Relaxed crystal structures

CsPd2Sb (Pmmn), relaxed in r2SCAN+rVV10:
{"group": "Pmmn", "origin": 2, "cell": {"a": 4.593, "b": 7.302, "c": 6.873}, "sites": [["Cs", "2a", 0.25, 0.25, 0.1121], ["Pd", "4e", 0.25, 0.0619, 0.5914], ["Sb", "2b", 0.25, 0.75, 0.3932]]}

CsPt2Sb (Pmmn), relaxed in r2SCAN+rVV10:
{"group": "Pmmn", "origin": 2, "cell": {"a": 4.586, "b": 7.373, "c": 6.883}, "sites": [["Cs", "2a", 0.25, 0.25, 0.1083], ["Pt", "4e", 0.25, 0.0627, 0.5884], ["Sb", "2b", 0.25, 0.75, 0.396]]}

YRu2Sb (Fm-3m), relaxed in r2SCAN+rVV10:
{"group": "Fm-3m", "cell": {"a": 6.528}, "sites": [["Y", "4a", 0, 0, 0], ["Sb", "4b", 0.5, 0.5, 0.5], ["Ru", "8c", 0.25, 0.25, 0.25]]}
